Relaxed surfaces of Pt7CuSn8Te8 (P1)

Miller indices refer to the conventional cell with roughly a = 9.2 Å, b = 9.2 Å, c = 9.2 Å, alpha = 60.0°, beta = 59.8°, gamma = 60.1°. A slab's termination, or an adsorbate's site, needn't be the most stable one. Unless it was free, the lattice is the bulk crystal's, which may come from another functional.

A (101) slab (2 Cu, 14 Pt, 16 Sn and 16 Te atoms), relaxed in r2SCAN with the first 24 atoms held:
48
Lattice="9.2447 0 0 0.007 9.2503 0 0 0 25.7627" pbc="T T F"
Sn 2.335 1.124 10.389
Sn 8.116 2.326 10.372
Sn 6.945 5.773 10.388
Sn 3.511 6.954 10.375
Pt 0.018 0.043 11.189
Pt 9.226 4.62 11.2
Pt 4.64 4.671 11.208
Pt 4.62 9.249 11.199
Te 5.785 2.33 12.036
Te 2.318 3.491 12.033
Te 1.162 6.95 12.025
Te 6.954 8.123 12.057
Te 3.468 0.01 13.716
Te 0.007 1.177 13.706
Te 8.066 4.664 13.716
Te 4.644 5.835 13.712
Pt 6.922 2.325 14.548
Pt 2.284 6.939 14.549
Cu 6.947 6.968 14.5
Pt 2.334 2.359 14.551
Sn 5.826 0.039 15.381
Sn 4.635 3.475 15.363
Sn 1.192 4.642 15.365
Sn 0.013 8.094 15.4
Te 7.795 4.852 7.138
Te 4.41 6.123 7.115
Te 3.119 0.291 7.229
Te 9.027 1.502 7.154
Cu 2.043 2.47 8.1
Pt 6.771 2.537 8.113
Pt 6.733 7.097 8.111
Pt 2.175 7.166 8.109
Sn 5.637 0.193 8.725
Sn 4.451 3.691 8.717
Sn 1.002 4.837 8.712
Sn 9.073 8.269 8.711
Sn 2.155 1.33 17.046
Sn 7.975 2.521 17.034
Sn 3.322 7.158 17.035
Sn 6.778 5.975 17.095
Pt 4.499 0.248 17.637
Pt 4.432 4.814 17.618
Pt 9.131 4.89 17.622
Pt 9.057 0.179 17.65
Te 5.515 2.582 18.589
Te 2.112 3.808 18.586
Te 0.897 7.201 18.639
Te 6.74 8.433 18.619

A (101) slab (2 Cu, 14 Pt, 16 Sn and 16 Te atoms), relaxed in r2SCAN with the first 24 atoms held:
48
Lattice="9.2447 0 0 0.007 9.2503 0 0 0 25.7627" pbc="T T F"
Te 9.027 1.502 5.904
Te 7.795 4.852 5.888
Te 4.41 6.123 5.865
Te 3.119 0.291 5.979
Cu 2.043 2.47 6.85
Pt 6.771 2.537 6.863
Pt 6.733 7.097 6.861
Pt 2.175 7.166 6.859
Sn 5.637 0.193 7.475
Sn 4.451 3.691 7.467
Sn 1.002 4.837 7.462
Sn 9.073 8.269 7.461
Sn 2.335 1.124 9.139
Sn 8.116 2.326 9.122
Sn 6.945 5.773 9.138
Sn 3.511 6.954 9.125
Pt 0.018 0.043 9.939
Pt 4.62 9.249 9.949
Pt 9.226 4.62 9.95
Pt 4.64 4.671 9.958
Te 5.785 2.33 10.786
Te 2.318 3.491 10.783
Te 1.162 6.95 10.775
Te 6.954 8.123 10.807
Te 3.495 0.003 12.491
Te 0.034 1.163 12.471
Te 8.103 4.657 12.478
Te 4.663 5.818 12.479
Cu 6.958 6.943 13.239
Pt 2.338 2.333 13.316
Pt 6.971 2.331 13.305
Pt 2.325 6.959 13.311
Sn 4.676 3.392 14.075
Sn 1.288 4.633 14.066
Sn 0.037 8.016 14.138
Sn 5.932 9.246 14.106
Sn 2.193 1.294 15.804
Sn 8.038 2.502 15.78
Sn 6.819 5.925 15.837
Sn 3.38 7.141 15.79
Pt 4.474 4.778 16.335
Pt 9.191 4.868 16.339
Pt 9.098 0.147 16.384
Pt 4.554 0.227 16.362
Te 5.563 2.557 17.316
Te 2.162 3.787 17.318
Te 6.784 8.4 17.342
Te 0.942 7.173 17.372

A (101) slab with O added as an adsorbate (2 Cu, 1 O, 14 Pt, 16 Sn and 16 Te atoms), relaxed in r2SCAN with the first 24 atoms held:
49
Lattice="9.2447 0 0 0.007 9.2503 0 0 0 25.7627" pbc="T T F"
Te 5.515 2.582 5.923
Te 2.112 3.808 5.927
Te 0.897 7.201 5.873
Te 6.74 8.433 5.893
Pt 4.499 0.248 6.876
Pt 9.057 0.179 6.862
Pt 4.432 4.814 6.895
Pt 9.131 4.89 6.89
Sn 6.778 5.975 7.418
Sn 2.155 1.33 7.466
Sn 7.975 2.521 7.478
Sn 3.322 7.158 7.477
Sn 5.826 0.039 9.132
Sn 4.635 3.475 9.15
Sn 1.192 4.642 9.148
Sn 0.013 8.094 9.113
Pt 6.922 2.325 9.965
Pt 2.334 2.359 9.962
Pt 2.284 6.939 9.964
Cu 6.947 6.968 10.013
Te 3.468 0.01 10.796
Te 0.007 1.177 10.807
Te 8.066 4.664 10.796
Te 4.644 5.835 10.801
Te 6.926 8.146 12.449
Te 5.771 2.324 12.504
Te 2.314 3.436 12.543
Te 1.138 6.946 12.483
Pt 4.606 0 13.329
Pt 9.233 4.623 13.31
Pt 4.619 4.668 13.296
Pt 9.215 0.016 13.354
Sn 6.952 5.755 14.034
Sn 2.313 0.977 14.128
Sn 8.137 2.31 14.145
Sn 3.542 6.938 14.09
Sn 1.027 4.973 15.709
Sn 5.627 0.061 15.819
Sn 4.546 3.785 15.777
Sn 9.091 8.19 15.83
O 2.463 3.517 16.008
Pt 6.735 2.405 16.43
Pt 6.788 6.949 16.384
Pt 2.257 7.15 16.412
Cu 1.722 1.869 16.584
Te 7.901 4.706 17.373
Te 3.218 0.115 17.48
Te 4.483 6.06 17.46
Te 8.749 1.182 17.595

A (101) slab with CO added as an adsorbate (1 C, 2 Cu, 1 O, 14 Pt, 16 Sn and 16 Te atoms), relaxed in r2SCAN with the first 24 atoms held:
50
Lattice="9.2447 0 0 0.007 9.2503 0 0 0 25.7627" pbc="T T F"
Te 5.515 2.582 5.923
Te 2.112 3.808 5.927
Te 0.897 7.201 5.873
Te 6.74 8.433 5.893
Pt 4.499 0.248 6.876
Pt 9.057 0.179 6.862
Pt 4.432 4.814 6.895
Pt 9.131 4.89 6.89
Sn 6.778 5.975 7.418
Sn 2.155 1.33 7.466
Sn 7.975 2.521 7.478
Sn 3.322 7.158 7.477
Sn 5.826 0.039 9.132
Sn 4.635 3.475 9.15
Sn 1.192 4.642 9.148
Sn 0.013 8.094 9.113
Pt 6.922 2.325 9.965
Pt 2.334 2.359 9.962
Pt 2.284 6.939 9.964
Cu 6.947 6.968 10.013
Te 3.468 0.01 10.796
Te 0.007 1.177 10.807
Te 8.066 4.664 10.796
Te 4.644 5.835 10.801
Te 6.936 8.109 12.448
Te 5.754 2.336 12.501
Te 2.318 3.488 12.512
Te 1.175 6.941 12.489
Pt 9.242 0.006 13.297
Pt 9.243 4.637 13.326
Pt 4.594 4.688 13.345
Pt 4.628 9.234 13.301
Sn 2.341 1.025 14.057
Sn 8.158 2.304 14.064
Sn 6.94 5.721 14.069
Sn 3.487 6.968 14.223
Sn 5.715 0.135 15.743
Sn 4.505 3.656 15.816
Sn 1.026 4.729 15.811
Sn 9.087 8.222 15.756
Cu 2.107 2.407 16.387
Pt 6.838 2.475 16.359
Pt 6.782 7.024 16.376
Pt 2.173 7.067 16.618
Te 3.261 0.31 17.265
Te 9.086 1.427 17.327
Te 7.824 4.767 17.373
Te 4.545 6.018 17.512
C 1.396 6.945 18.372
O 0.997 6.89 19.438

A (101) slab with CO added as an adsorbate (1 C, 2 Cu, 1 O, 14 Pt, 16 Sn and 16 Te atoms), relaxed in r2SCAN with the first 24 atoms held:
50
Lattice="9.2447 0 0 0.007 9.2503 0 0 0 25.7627" pbc="T T F"
Te 9.027 1.502 5.904
Te 7.795 4.852 5.888
Te 4.41 6.123 5.865
Te 3.119 0.291 5.979
Cu 2.043 2.47 6.85
Pt 6.771 2.537 6.863
Pt 6.733 7.097 6.861
Pt 2.175 7.166 6.859
Sn 5.637 0.193 7.475
Sn 4.451 3.691 7.467
Sn 1.002 4.837 7.462
Sn 9.073 8.269 7.461
Sn 2.335 1.124 9.139
Sn 8.116 2.326 9.122
Sn 6.945 5.773 9.138
Sn 3.511 6.954 9.125
Pt 0.018 0.043 9.939
Pt 4.62 9.249 9.949
Pt 9.226 4.62 9.95
Pt 4.64 4.671 9.958
Te 5.785 2.33 10.786
Te 2.318 3.491 10.783
Te 1.162 6.95 10.775
Te 6.954 8.123 10.807
Te 0.03 1.141 12.468
Te 8.095 4.662 12.461
Te 4.65 5.841 12.492
Te 3.496 9.247 12.491
Cu 6.985 6.953 13.244
Pt 2.331 2.327 13.306
Pt 6.973 2.322 13.28
Pt 2.288 6.97 13.334
Sn 4.677 3.4 14.035
Sn 1.272 4.634 14.038
Sn 5.93 9.247 14.08
Sn 0.036 8.095 14.263
Sn 8.051 2.493 15.734
Sn 2.294 1.302 15.796
Sn 6.897 5.863 15.797
Sn 3.406 7.086 15.79
Pt 4.547 4.733 16.319
Pt 0.012 4.812 16.349
Pt 4.602 0.162 16.37
Pt 9.192 0.169 16.629
Te 5.628 2.497 17.314
Te 2.259 3.765 17.33
Te 6.767 8.259 17.358
Te 1.046 7.045 17.491
C 0.101 0.972 18.366
O 0.166 1.398 19.421
